Relaxed structures from a DFT study of an O vacancy holding one H in amorphous In-Ga oxide (In:Ga = 2:1)

They can include metastable forms and reference structures, such as a clean host or a free molecule. Learned potentials proposed many of the starting structures, and made any amorphous part.

A periodic cell (Ga24HIn48O107, charge +1), relaxed in r2SCAN:
180
Lattice="13.2038 0 0 0 13.2038 0 0 0 13.2038" pbc="T T T"
In 4.018 5.468 0.026
O 8.45 7.372 0.017
In 7.342 9.111 0.046
O 10.98 2.914 0.084
In 7.38 5.486 0.217
O 0.225 5.561 0.207
In 5.116 2.339 0.368
O 8.725 0.726 0.577
Ga 4.723 10.812 0.586
O 2.914 10.369 0.692
O 5.643 4.287 0.79
O 10.52 5.701 0.822
In 12.418 10.242 0.763
H 0.555 2.812 0.909
O 8.405 3.825 0.991
In 10.309 7.716 0.972
Ga 12.32 2.032 1.087
O 3.086 2.742 1.064
Ga 1.958 11.972 1.064
In 10.181 12.561 1.168
O 12.221 8.271 1.345
Ga 2.835 8.619 1.274
O 6 1.008 1.704
O 6.636 6.42 2.034
In 0.009 6.517 1.976
O 0.562 11.271 2.019
O 2.692 0.078 2.125
O 3.716 5.316 2.087
O 11.632 0.563 2.212
In 10.043 4.238 2.25
O 7.33 9.235 2.212
O 10.951 10.866 2.213
O 1.468 8.065 2.449
O 5.133 11.107 2.366
Ga 2.627 3.683 2.607
O 4.127 8.347 2.583
In 7.883 1.043 2.712
O 11.785 3.025 2.718
Ga 5.545 5.043 2.7
O 8.685 12.333 2.705
O 9.611 8.139 2.934
In 4.707 13.033 2.924
Ga 7.911 7.318 3.032
In 9.036 10.3 2.986
O 1.423 5.19 3.169
O 11.8 5.585 3.17
O 9.312 2.348 3.443
O 1.375 2.529 3.471
O 8.873 5.637 3.529
In 2.999 6.781 3.503
In 12.416 12.103 3.474
O 6.669 3.894 3.627
Ga 2.034 0.861 3.745
In 5.574 9.477 3.672
Ga 10.992 1.658 3.859
O 3.925 3.242 3.991
O 6.311 0.517 4.245
In 13.099 4.001 4.166
In 0.832 9.204 4.152
O 4.723 5.854 4.362
O 3.54 0.203 4.648
O 7.039 7.988 4.582
In 10.668 6.464 4.66
O 12.528 10.469 4.714
O 0.766 13.108 4.681
O 11.181 0.002 4.847
In 5.728 2.435 4.801
Ga 8.026 4.499 4.881
O 12.384 7.916 5.022
O 2.403 10.245 5.039
O 9.685 10.35 4.978
O 6.705 10.848 5.006
O 2.008 7.604 5.174
O 11.983 2.491 5.345
Ga 5.672 6.884 5.608
O 4.774 8.521 5.587
Ga 11.244 9.33 5.56
In 3.6 4.391 5.727
Ga 6.836 12.58 5.662
O 12.237 5.242 5.763
O 8.425 0.297 5.941
O 7.483 2.959 5.907
O 9.582 4.936 5.869
O 1.567 4.566 6.015
O 9.801 7.886 6.042
In 7.971 9.406 5.974
O 7.091 5.732 6.108
In 2.472 12.098 6.091
In 0.515 6.61 6.227
In 12.731 0.69 6.345
Ga 3.14 9.007 6.327
In 9.979 12.135 6.284
O 4.831 2.861 6.719
In 11.109 3.87 6.909
O 4.641 5.787 6.952
Ga 8.287 1.809 7.158
O 11.24 10.166 7.216
O 5.953 13.068 7.241
In 8.808 6.469 7.346
O 8.492 11.02 7.35
O 3.062 0.483 7.405
O 3.36 10.583 7.385
O 0.743 12.335 7.383
O 0.717 1.907 7.614
O 10.025 2.282 7.601
Ga 1.184 3.686 7.608
Ga 4.685 1.174 7.655
In 6.184 4.434 7.749
O 2.604 7.909 7.777
O 11.287 12.96 7.76
O 7.849 8.413 7.872
O 0.028 7.031 8.149
O 12.75 4.076 8.437
O 10.236 5.214 8.418
O 7.438 3.018 8.548
In 12.548 11.289 8.521
O 2.596 4.312 8.6
In 9.718 9.586 8.588
O 8.254 0.546 8.723
In 3.696 6.296 8.747
In 1.597 0.449 8.931
O 7.503 5.76 8.877
In 7.214 11.913 8.852
Ga 1.266 8.043 9.138
O 5.766 10.374 9.067
Ga 3.934 10.64 9.085
In 10.268 1.052 9.29
O 4.859 1.689 9.449
Ga 6.831 8.854 9.436
In 11.858 6.056 9.463
O 0.6 9.744 9.47
O 10.435 7.877 9.585
O 5.057 4.833 9.659
O 5.32 7.623 9.65
O 3.114 12.263 9.827
In 8.879 4.453 9.888
O 11.123 10.578 9.941
Ga 13.15 3.001 10.005
O 8.291 10.372 10.002
In 7.021 1.731 10.124
In 3.549 3.325 10.249
O 12.011 1.649 10.262
O 2.497 7.088 10.292
O 0.196 12.469 10.26
O 1.611 2.143 10.397
Ga 6.366 6.127 10.502
O 3.285 9.829 10.62
O 9.109 2.527 10.653
O 13.085 7.251 10.741
O 6.484 12.873 10.668
O 7.627 7.83 10.812
In 12.182 9.064 10.932
O 12.932 4.558 10.956
O 10.249 13.093 11.031
In 4.41 0.003 11.118
O 10.264 5.746 11.14
In 1.622 11.073 11.128
Ga 9.427 7.479 11.185
O 7.478 4.89 11.427
Ga 12.111 0.089 11.47
In 4.166 8.163 11.47
In 9.73 11.08 11.465
In 1.299 6.023 11.716
O 2.817 4.559 11.83
O 3.853 1.836 11.924
O 6.791 1.841 12.242
O 5.449 6.559 12.167
O 10.384 8.855 12.195
O 0.369 9.891 12.293
In 11.621 4.794 12.571
O 2.183 12.659 12.567
In 8.93 2.523 12.712
In 1.855 1.672 12.782
O 5.381 9.421 12.813
O 11.368 11.737 12.819
In 7.105 12.916 12.804
O 13.039 0.914 12.86
O 8.225 11.075 12.992
O 5.079 12.407 12.984
O 2.871 7.397 13.087

A periodic cell (Ga24HIn48O107, charge +1), relaxed in HSE06:
180
Lattice="13.2038 0 0 0 13.2038 0 0 0 13.2038" pbc="T T T"
O 10.98 2.905 0.025
In 4.002 5.48 0.041
O 8.392 7.395 0.031
In 7.315 9.127 0.071
In 7.362 5.5 0.219
O 0.201 5.574 0.179
In 5.122 2.35 0.381
O 8.715 0.687 0.538
Ga 4.719 10.838 0.605
O 2.917 10.386 0.737
O 5.631 4.3 0.793
O 10.524 5.684 0.819
In 12.419 10.25 0.827
In 10.28 7.692 0.868
H 0.555 2.747 0.954
O 8.409 3.849 0.973
Ga 12.28 2.022 1.065
O 3.086 2.756 1.074
Ga 1.955 11.973 1.099
O 12.193 8.25 1.204
In 10.174 12.539 1.171
Ga 2.817 8.632 1.301
O 5.954 1.067 1.777
In 13.188 6.529 1.946
O 6.651 6.421 2.042
O 0.545 11.305 2.037
O 2.681 0.095 2.145
O 3.726 5.329 2.1
O 11.614 0.563 2.193
O 7.301 9.276 2.225
In 10.01 4.257 2.261
O 10.961 10.884 2.272
O 5.103 11.134 2.389
O 1.424 8.076 2.46
Ga 2.643 3.679 2.631
O 4.085 8.363 2.627
In 7.859 0.986 2.7
O 11.741 3.041 2.692
Ga 5.546 5.07 2.72
O 8.653 12.294 2.656
O 9.596 8.158 2.828
Ga 7.923 7.331 3.023
In 9.044 10.281 2.984
In 4.686 13.05 2.964
O 1.417 5.177 3.14
O 11.811 5.614 3.175
O 9.291 2.29 3.382
O 1.395 2.534 3.509
In 2.979 6.771 3.508
In 12.398 12.087 3.502
O 8.905 5.655 3.561
O 6.683 3.975 3.679
In 5.573 9.485 3.668
Ga 2.005 0.845 3.768
Ga 10.97 1.645 3.833
O 3.965 3.251 3.997
In 13.083 3.99 4.117
In 0.832 9.165 4.217
O 6.293 0.528 4.279
O 4.712 5.881 4.382
O 7.039 7.997 4.563
O 3.491 0.152 4.666
In 10.697 6.445 4.702
O 12.513 10.423 4.695
O 0.722 13.108 4.683
In 5.793 2.474 4.799
O 11.159 13.197 4.838
Ga 8.036 4.582 4.949
O 9.663 10.344 4.975
O 6.675 10.857 5.025
O 12.382 7.892 5.076
O 2.369 10.224 5.114
O 2.002 7.575 5.178
O 11.965 2.475 5.309
Ga 5.686 6.895 5.626
O 4.79 8.529 5.606
Ga 11.224 9.316 5.571
In 3.65 4.397 5.727
O 12.279 5.191 5.747
Ga 6.824 12.582 5.685
O 7.536 2.986 5.905
O 9.609 4.996 5.926
O 8.416 0.29 5.958
O 1.635 4.588 6.031
O 9.803 7.9 6.036
In 7.945 9.413 5.959
In 2.486 12.08 6.135
O 7.112 5.779 6.161
In 0.531 6.57 6.236
In 12.721 0.688 6.337
In 9.973 12.134 6.277
Ga 3.169 9.008 6.361
O 4.875 2.859 6.713
In 11.121 3.847 6.897
O 4.658 5.779 6.975
Ga 8.3 1.815 7.156
O 11.237 10.189 7.206
O 8.491 11.023 7.333
O 5.966 13.073 7.271
O 3.1 0.46 7.436
O 3.387 10.578 7.425
O 0.752 12.33 7.392
In 8.909 6.549 7.483
O 0.759 1.893 7.55
O 10.047 2.251 7.577
Ga 1.228 3.668 7.583
Ga 4.709 1.192 7.668
O 11.301 12.942 7.745
In 6.219 4.472 7.769
O 2.607 7.892 7.775
O 7.749 8.431 7.817
O 0.028 7.025 8.146
O 12.801 4.067 8.401
O 7.441 3.02 8.548
O 10.27 5.093 8.455
In 12.563 11.268 8.52
O 2.604 4.305 8.624
In 9.71 9.613 8.558
O 8.266 0.553 8.732
In 3.684 6.278 8.76
In 1.612 0.461 8.911
O 7.534 5.763 8.909
In 7.239 11.911 8.853
Ga 1.267 8.049 9.115
O 5.785 10.386 9.113
Ga 3.956 10.658 9.123
In 10.273 1.041 9.267
O 10.146 7.699 9.263
In 11.851 6.04 9.435
Ga 6.77 8.813 9.382
O 4.868 1.71 9.467
O 0.637 9.747 9.497
O 5.064 4.836 9.666
O 5.274 7.609 9.656
In 8.878 4.432 9.914
O 11.177 10.453 9.928
O 3.142 12.28 9.867
Ga 13.181 3.03 9.973
O 8.36 10.428 9.979
In 7.031 1.738 10.123
O 12.027 1.683 10.187
O 0.235 12.472 10.238
In 3.547 3.334 10.267
O 2.458 7.091 10.289
O 1.617 2.147 10.36
Ga 6.351 6.127 10.515
O 3.298 9.842 10.648
O 6.493 12.887 10.648
O 9.092 2.507 10.678
O 13.016 7.252 10.734
O 7.585 7.856 10.785
O 12.913 4.572 10.933
Ga 9.394 7.473 11.02
In 12.299 9.11 11.042
O 10.371 13.036 10.967
In 4.442 0.05 11.118
O 10.26 5.769 11.112
In 1.668 11.116 11.15
Ga 12.178 0.173 11.374
O 7.479 4.91 11.439
In 9.774 11.046 11.44
In 4.151 8.168 11.494
In 1.271 6.015 11.69
O 2.818 4.592 11.827
O 3.839 1.849 11.946
O 10.384 8.754 12.037
O 6.774 1.821 12.245
O 5.419 6.562 12.166
O 0.427 9.973 12.36
In 11.601 4.799 12.55
O 2.18 12.674 12.612
In 8.912 2.512 12.734
In 7.13 12.875 12.739
O 13.035 0.922 12.823
In 1.869 1.648 12.844
O 5.359 9.426 12.851
O 8.219 11.044 12.934
O 11.284 11.612 12.865
O 5.111 12.412 12.971
O 2.87 7.416 13.109

A periodic cell (Ga24HIn48O107, charge -1), relaxed in r2SCAN:
180
Lattice="13.2038 0 0 0 13.2038 0 0 0 13.2038" pbc="T T T"
In 4.081 5.544 0.047
O 11.174 2.946 0.098
O 8.342 7.423 0.062
In 7.217 9.095 0.087
O 0.195 5.559 0.205
In 7.62 5.412 0.299
In 1.92 1.657 0.361
In 5.256 2.431 0.372
O 8.83 0.647 0.495
O 10.199 5.613 0.64
Ga 4.676 10.882 0.58
O 2.884 10.392 0.71
O 5.733 4.394 0.771
In 10.267 7.665 0.816
In 12.433 10.169 0.935
Ga 12.479 1.86 1.145
O 8.441 3.606 1.067
O 12.209 8.148 1.147
In 10.425 12.607 1.103
Ga 1.889 11.91 1.181
Ga 2.841 8.641 1.289
O 3.42 2.713 1.466
O 6.134 0.942 1.602
In 0.077 6.536 1.991
O 6.707 6.488 1.986
O 2.675 0.094 2.141
O 3.769 5.384 2.121
In 10.133 4.215 2.242
O 7.322 9.328 2.246
O 0.622 11.122 2.24
O 11.094 10.928 2.404
O 5.107 11.184 2.357
O 11.697 0.556 2.47
O 1.464 8.11 2.467
In 7.993 1.087 2.648
O 4.122 8.417 2.605
O 8.809 12.387 2.635
O 11.904 3.039 2.686
Ga 5.615 5.192 2.734
Ga 2.781 3.801 2.837
O 9.648 8.211 2.808
In 9.105 10.366 2.939
In 4.759 13.132 2.899
O 11.724 5.634 2.998
Ga 7.94 7.425 2.989
O 1.458 5.271 3.221
O 9.384 2.38 3.474
O 1.466 2.599 3.519
O 8.879 5.704 3.479
O 6.691 3.964 3.634
In 3.063 6.843 3.593
In 12.438 12.101 3.632
In 5.576 9.558 3.675
Ga 2.063 0.913 3.786
Ga 11.051 1.683 3.897
O 6.348 0.659 4.221
In 13.15 4.014 4.179
In 0.881 9.286 4.169
O 3.91 3.445 4.322
O 4.861 6.037 4.305
O 3.597 0.274 4.632
In 10.661 6.523 4.572
O 7.073 8.071 4.558
O 0.827 13.144 4.737
In 5.741 2.562 4.865
Ga 8.051 4.608 4.885
O 12.382 7.963 4.909
O 12.633 10.522 4.931
O 11.199 0.023 4.994
O 2.494 10.302 5.029
O 9.698 10.4 4.962
O 6.687 10.956 4.987
O 2.014 7.674 5.217
O 11.998 2.531 5.329
O 12.191 5.322 5.597
Ga 5.739 6.962 5.625
O 4.816 8.602 5.628
Ga 11.254 9.355 5.565
Ga 6.838 12.682 5.635
O 9.614 5.008 5.827
O 8.436 0.357 5.947
In 7.963 9.481 5.927
O 7.502 3.068 5.964
O 9.828 7.95 6.004
O 1.439 4.575 6.057
O 7.163 5.829 6.138
In 2.477 12.141 6.091
In 3.474 4.334 6.166
In 0.487 6.607 6.193
In 9.977 12.164 6.342
In 12.701 0.71 6.386
Ga 3.173 9.071 6.361
In 11.122 3.916 6.849
O 4.923 2.874 6.856
O 4.705 5.862 6.952
Ga 8.321 1.858 7.165
O 11.212 10.229 7.214
O 8.466 11.069 7.338
O 5.982 13.119 7.252
O 3.124 0.481 7.407
O 0.754 1.92 7.444
In 8.908 6.582 7.436
O 3.325 10.649 7.432
O 0.739 12.332 7.413
O 10.076 2.272 7.562
Ga 4.721 1.201 7.728
Ga 1.097 3.684 7.777
In 6.277 4.512 7.752
O 2.618 7.99 7.81
O 7.721 8.467 7.776
O 11.298 12.963 7.853
O 13.172 7.19 8.072
O 12.679 4.28 8.272
O 2.729 4.401 8.38
O 10.189 5.125 8.385
In 9.688 9.605 8.529
O 7.489 3.061 8.605
In 12.537 11.277 8.571
O 8.283 0.577 8.728
In 3.749 6.408 8.747
In 7.184 11.963 8.845
In 1.588 0.504 8.851
O 7.519 5.814 8.915
Ga 1.222 8.101 9.128
O 5.721 10.445 9.079
Ga 3.897 10.735 9.136
O 10.119 7.677 9.174
In 10.317 1.099 9.29
In 11.894 5.994 9.353
Ga 6.787 8.896 9.377
O 4.88 1.738 9.53
O 5.285 7.7 9.63
O 0.617 9.807 9.557
O 5.081 4.894 9.671
O 1.784 2.352 9.857
In 8.878 4.431 9.879
O 8.239 10.354 9.922
O 11.097 10.433 9.947
O 3.084 12.363 9.899
In 7.081 1.734 10.154
O 12.091 1.695 10.331
In 3.586 3.419 10.275
O 2.461 7.135 10.279
O 0.179 12.504 10.289
Ga 6.392 6.187 10.542
O 9.192 2.51 10.671
Ga 0.228 2.863 10.741
O 13.043 7.302 10.68
O 3.26 9.92 10.672
O 6.463 12.916 10.669
O 7.592 7.843 10.759
O 12.963 4.648 10.876
Ga 9.396 7.405 10.918
O 10.275 12.953 10.93
O 10.308 5.729 11.023
In 4.391 0.187 11.135
In 12.252 9.138 11.111
In 1.625 11.186 11.218
Ga 12.055 0.12 11.39
In 9.591 10.982 11.429
O 7.533 4.951 11.465
In 4.108 8.216 11.457
In 1.282 6.091 11.724
O 2.847 4.664 11.842
O 10.369 8.584 11.977
O 3.763 1.93 12.095
O 5.393 6.658 12.111
O 6.85 1.866 12.243
H 0.718 2.568 12.205
O 0.414 9.987 12.429
In 11.613 4.847 12.529
In 9.14 2.441 12.728
O 1.913 12.723 12.742
O 5.256 9.414 12.886
O 7.979 11.024 12.858
In 7.066 12.935 12.853
O 10.943 11.066 12.97
O 4.989 12.465 12.956
O 2.825 7.416 13.106
O 12.095 0.333 13.181

A periodic cell (Ga24HIn48O107, charge -1), relaxed in HSE06:
180
Lattice="13.2038 0 0 0 13.2038 0 0 0 13.2038" pbc="T T T"
O 11.181 2.948 0.058
In 4.072 5.551 0.053
O 8.334 7.445 0.088
In 7.228 9.126 0.126
O 0.209 5.598 0.184
In 7.562 5.451 0.272
In 1.894 1.669 0.377
In 5.238 2.433 0.379
O 8.808 0.66 0.488
Ga 4.678 10.89 0.589
O 10.307 5.654 0.656
O 2.89 10.4 0.736
O 5.718 4.394 0.769
In 10.276 7.688 0.793
In 12.418 10.193 0.923
O 8.477 3.703 1.012
Ga 12.459 1.849 1.12
In 10.402 12.612 1.097
O 12.207 8.181 1.169
Ga 1.891 11.928 1.168
Ga 2.842 8.649 1.315
O 3.386 2.75 1.439
O 6.096 0.981 1.65
In 0.066 6.546 1.974
O 6.72 6.487 2.004
O 2.683 0.103 2.14
O 3.778 5.393 2.127
In 10.131 4.255 2.229
O 0.59 11.178 2.187
O 7.321 9.353 2.263
O 11.08 10.951 2.395
O 5.1 11.189 2.369
O 11.68 0.557 2.455
O 1.46 8.104 2.488
O 4.109 8.428 2.64
O 8.777 12.359 2.6
In 7.966 1.038 2.659
O 11.866 3.047 2.667
Ga 5.613 5.206 2.746
Ga 2.779 3.796 2.848
O 9.64 8.229 2.773
In 9.122 10.36 2.947
In 4.747 13.124 2.923
O 11.757 5.64 3.028
Ga 7.957 7.426 2.995
O 1.456 5.249 3.205
O 9.357 2.346 3.422
O 1.472 2.588 3.542
O 8.91 5.71 3.498
In 3.056 6.831 3.594
In 12.429 12.094 3.617
O 6.696 3.996 3.653
In 5.588 9.557 3.675
Ga 2.042 0.889 3.788
Ga 11.026 1.677 3.872
In 13.133 3.996 4.145
In 0.866 9.22 4.226
O 6.322 0.659 4.252
O 3.928 3.441 4.322
O 4.851 6.046 4.312
O 3.558 0.214 4.633
In 10.689 6.494 4.607
O 7.078 8.077 4.558
O 0.8 13.129 4.732
In 5.769 2.583 4.865
Ga 8.057 4.628 4.901
O 12.596 10.477 4.863
O 11.189 0.008 4.981
O 12.385 7.933 4.976
O 9.676 10.389 4.971
O 6.667 10.955 5.014
O 2.437 10.269 5.094
O 2.012 7.623 5.226
O 11.973 2.516 5.308
O 12.214 5.275 5.6
Ga 5.737 6.961 5.625
O 4.826 8.602 5.638
Ga 11.238 9.339 5.573
Ga 6.822 12.681 5.66
O 9.623 5.011 5.847
In 7.947 9.489 5.934
O 8.424 0.35 5.965
O 7.52 3.072 5.961
O 9.831 7.935 5.997
O 1.469 4.558 6.069
O 7.163 5.836 6.147
In 2.474 12.125 6.112
In 3.492 4.323 6.169
In 0.501 6.557 6.203
In 9.97 12.165 6.336
In 12.694 0.704 6.367
Ga 3.196 9.074 6.389
O 4.936 2.868 6.848
In 11.126 3.901 6.855
O 4.709 5.847 6.96
Ga 8.316 1.861 7.174
O 11.215 10.231 7.21
O 8.473 11.073 7.342
O 5.981 13.12 7.276
O 3.129 0.473 7.413
O 0.749 1.903 7.43
In 8.92 6.586 7.444
O 3.36 10.655 7.449
O 0.738 12.328 7.413
O 10.067 2.279 7.577
Ga 4.72 1.204 7.738
Ga 1.108 3.664 7.77
In 6.278 4.519 7.764
O 2.641 7.989 7.822
O 7.73 8.475 7.772
O 11.296 12.963 7.834
O 0.008 7.14 8.078
O 12.688 4.255 8.266
O 2.733 4.391 8.388
O 10.203 5.124 8.392
In 9.696 9.612 8.522
O 7.475 3.057 8.605
In 12.536 11.279 8.567
O 8.279 0.583 8.742
In 1.59 0.501 8.839
In 3.761 6.407 8.755
O 7.534 5.804 8.905
In 7.194 11.965 8.852
O 10.125 7.683 9.145
Ga 1.234 8.094 9.123
O 5.74 10.448 9.104
Ga 3.917 10.742 9.157
In 10.31 1.094 9.284
In 11.915 5.969 9.347
Ga 6.803 8.895 9.378
O 4.873 1.753 9.534
O 0.615 9.797 9.538
O 5.294 7.703 9.645
O 5.082 4.902 9.667
O 1.778 2.346 9.842
In 8.884 4.431 9.879
O 8.26 10.359 9.913
O 11.109 10.421 9.94
O 3.1 12.367 9.913
In 7.075 1.744 10.159
O 12.082 1.692 10.315
In 3.577 3.422 10.27
O 2.474 7.14 10.282
O 0.187 12.506 10.276
Ga 6.395 6.198 10.536
O 9.172 2.515 10.683
Ga 0.221 2.857 10.719
O 13.053 7.296 10.666
O 7.616 7.83 10.737
O 3.264 9.923 10.684
O 6.453 12.934 10.657
O 12.973 4.645 10.87
Ga 9.419 7.399 10.885
O 10.29 12.934 10.898
O 10.318 5.722 11.012
In 4.388 0.203 11.148
In 12.265 9.127 11.09
In 1.626 11.195 11.211
Ga 12.057 0.124 11.372
In 9.601 10.982 11.415
O 7.536 4.972 11.452
In 4.12 8.224 11.475
In 1.291 6.086 11.702
O 2.862 4.681 11.832
O 10.393 8.558 11.956
O 3.764 1.936 12.098
O 5.392 6.651 12.115
O 6.828 1.861 12.248
H 0.711 2.567 12.188
O 0.377 10.029 12.402
In 11.636 4.85 12.52
In 9.137 2.458 12.738
O 1.925 12.729 12.73
O 7.966 11.031 12.816
In 7.071 12.938 12.815
O 5.271 9.42 12.907
O 10.881 11.044 12.997
O 5.012 12.463 12.953
O 2.85 7.437 13.123
O 12.057 0.323 13.161

A periodic cell (Ga24HIn48O107, charge +1), relaxed in r2SCAN:
180
Lattice="13.2038 0 0 0 13.2038 0 0 0 13.2038" pbc="T T T"
In 4.022 5.469 0.084
O 8.366 7.342 0.064
In 7.255 9.053 0.059
O 0.187 5.486 0.25
In 7.503 5.394 0.301
In 5.217 2.378 0.379
O 8.782 0.624 0.527
Ga 4.691 10.837 0.569
O 10.347 5.588 0.743
O 2.897 10.369 0.709
O 5.69 4.339 0.816
In 10.263 7.631 0.877
In 12.435 10.166 0.88
Ga 12.426 1.957 0.982
O 8.431 3.648 1.039
O 12.185 8.153 1.218
Ga 1.935 11.921 1.199
In 10.271 12.514 1.179
O 3.32 2.889 1.276
Ga 2.817 8.617 1.284
O 6.083 0.926 1.625
O 6.664 6.442 2.043
In 0.027 6.512 2.009
O 2.72 0.045 2.181
O 11.719 0.52 2.238
O 3.76 5.416 2.158
O 7.328 9.247 2.235
O 0.616 11.099 2.21
In 10.067 4.195 2.289
O 5.154 11.137 2.336
O 11.04 10.857 2.359
O 1.446 8.084 2.466
O 11.917 3 2.564
O 4.112 8.392 2.601
In 7.948 1.036 2.676
O 8.751 12.324 2.699
Ga 2.724 3.784 2.774
Ga 5.572 5.123 2.758
O 9.637 8.136 2.871
In 4.739 13.056 2.925
Ga 7.924 7.36 3.023
In 9.067 10.286 2.979
O 11.757 5.545 3.125
O 1.442 5.25 3.216
O 9.412 2.32 3.401
O 1.416 2.563 3.434
O 8.877 5.644 3.526
In 3.03 6.855 3.585
In 12.445 12.069 3.564
O 6.673 3.942 3.661
In 5.574 9.514 3.669
Ga 2.075 0.9 3.76
Ga 11.091 1.631 3.784
In 13.118 4.003 4.134
In 0.879 9.298 4.144
O 6.348 0.579 4.212
O 3.923 3.312 4.162
O 4.748 5.912 4.431
In 10.658 6.474 4.645
O 7.046 8.013 4.581
O 3.595 0.277 4.671
O 0.809 13.138 4.693
In 5.745 2.477 4.839
O 11.205 0.007 4.875
Ga 8.027 4.576 4.927
O 12.367 7.914 4.947
O 12.591 10.491 4.883
O 2.484 10.299 5.029
O 9.69 10.35 4.978
O 6.693 10.888 4.988
O 1.998 7.689 5.214
O 12.004 2.503 5.261
O 4.786 8.563 5.616
Ga 11.246 9.317 5.571
Ga 6.837 12.616 5.635
O 12.245 5.244 5.725
Ga 5.721 6.94 5.66
O 8.433 0.307 5.914
O 7.514 2.993 5.909
In 3.626 4.454 5.885
O 9.601 4.985 5.885
O 1.574 4.623 6.003
O 9.804 7.908 6.047
In 7.951 9.429 5.962
In 2.486 12.135 6.095
O 7.133 5.782 6.168
In 0.492 6.637 6.2
In 12.722 0.687 6.341
In 9.974 12.134 6.276
Ga 3.154 9.054 6.363
O 4.888 2.895 6.787
In 11.11 3.859 6.86
O 4.704 5.859 7.018
Ga 8.296 1.815 7.127
O 11.216 10.156 7.225
O 5.957 13.1 7.219
O 8.469 11.042 7.338
O 3.095 0.471 7.44
O 3.305 10.619 7.44
O 0.737 12.336 7.385
O 0.747 1.916 7.503
O 10.057 2.23 7.522
In 8.896 6.545 7.477
Ga 1.2 3.693 7.573
Ga 4.702 1.203 7.668
In 6.231 4.488 7.794
O 2.595 7.941 7.812
O 7.721 8.434 7.826
O 11.283 12.932 7.772
O 13.195 7.061 8.13
O 12.773 4.085 8.397
O 10.244 5.078 8.43
O 2.66 4.339 8.504
In 12.541 11.239 8.508
O 7.472 3.039 8.567
In 9.671 9.591 8.553
O 8.23 0.55 8.69
In 3.701 6.347 8.774
In 7.166 11.921 8.839
In 1.585 0.465 8.903
O 7.517 5.787 8.946
Ga 1.23 8.052 9.139
O 5.707 10.405 9.094
Ga 3.88 10.686 9.144
In 10.232 1.036 9.235
O 10.117 7.672 9.272
In 11.835 6.03 9.423
Ga 6.766 8.865 9.418
O 4.857 1.712 9.476
O 0.58 9.743 9.527
O 5.042 4.851 9.71
O 5.27 7.642 9.664
In 8.862 4.415 9.911
O 11.09 10.459 9.94
O 3.064 12.302 9.928
Ga 13.159 3.038 9.962
O 8.237 10.354 9.959
In 7.037 1.724 10.125
O 11.996 1.685 10.2
O 1.627 2.219 10.2
In 3.532 3.361 10.23
O 0.167 12.448 10.209
O 2.429 7.057 10.313
O 9.125 2.477 10.649
Ga 6.352 6.145 10.563
O 3.22 9.83 10.646
O 12.992 7.253 10.739
O 6.454 12.896 10.66
O 7.549 7.846 10.834
O 12.926 4.578 10.938
O 10.252 12.988 10.949
Ga 9.357 7.413 11.024
In 4.384 0.16 11.107
O 10.259 5.726 11.096
In 12.208 9.103 11.058
Ga 12.051 0.106 11.244
In 1.587 11.082 11.209
O 7.485 4.905 11.476
In 4.104 8.169 11.483
In 9.63 10.981 11.457
In 1.236 6.077 11.771
O 3.809 1.967 11.997
O 2.693 4.48 11.972
O 10.321 8.68 12.047
O 5.345 6.567 12.147
O 6.822 1.827 12.242
O 0.395 9.836 12.398
In 11.593 4.76 12.55
In 9.008 2.421 12.708
O 1.694 12.583 12.728
O 5.297 9.392 12.848
In 7.042 12.89 12.833
H 0.44 0.017 12.888
O 12.672 0.445 12.931
O 8.062 11.01 12.93
O 11.124 11.341 12.894
O 4.963 12.433 12.936
In 1.844 2.534 13.009
O 11.093 2.803 13.144
O 2.802 7.37 13.112
